Crystal record: CaPbPBr (Pmm2)

CaPbPBr was built from BaPbPI (Pmm2; itself a randomly generated crystal) by replacing I by Br, then replacing Ba by Ca.

How was it computed?
We optimised the atoms and lattice with plane-wave r2SCAN in VASP, keeping the symmetry. We then ran the hybrid HSE06 (VASP) on the result. For comparison we relaxed it with PBEsol (GPAW) and AM05 (VASP).

Computing times, on virtual CPUs of a shared Intel Xeon server
Method | k-points | One run
r2SCAN (VASP) | 6×5×4 | not given
r2SCAN (GPAW) | 6×5×4 | 3.3 min on 2 CPUs
PBEsol (GPAW) | 6×5×4 | 58 s on 2 CPUs
AM05 (VASP) | 6×5×4 | not given
LAK (VASP) | 6×5×4 | not given
HSE06 (VASP) | 4×3×2 | not given
One run is the wall time to compute the 4-atom cell from scratch, at fixed geometry with those k-points, plus any analysis of its bands, orbitals and charges, which differs between methods.

A machine-learned potential finds that this structure, once disturbed, distorts and gains at least 299 meV per atom. Spin-orbit coupling is left out of the properties listed below, though the crystal holds Pb. The formation energy's elemental references include the Br2 molecule and orthorhombic P.

Where are the atoms?
data_CaPbPBr
_symmetry_space_group_name_H-M 'Pmm2'
_symmetry_Int_Tables_number 25
_cell_length_a 4.117
_cell_length_b 4.663
_cell_length_c 8.08
_cell_angle_alpha 90
_cell_angle_beta 90
_cell_angle_gamma 90
loop_
_atom_site_label
_atom_site_fract_x
_atom_site_fract_y
_atom_site_fract_z
P1 0.5 0 0.2935
Br1 0 0.5 0.8652
Ca1 0.5 0.5 0.0999
Pb1 0 0 0.5052

Ca has 2 Br at 2.80 and 2 P at 2.81 Å.

What does the calculation predict?
Property | r2SCAN | HSE06 | PBEsol | AM05
Band gap (eV) | 0.18 | 0.55 | 0.00 | 0.00
Formation energy (eV/atom) | −0.956 | n/a | −0.771 | −0.750
Volume per atom (Å³) | 38.78 | n/a | 36.96 | 38.58
Highest TO phonon at Γ (cm⁻¹) | 301 | n/a | 293 | 292

The machine-learned potential MACE-MPA-0 has no result, as it relaxes the parent to another structure.

What is known of its stability?
At 0 K, r2SCAN finds a vibration that is very soft or unstable.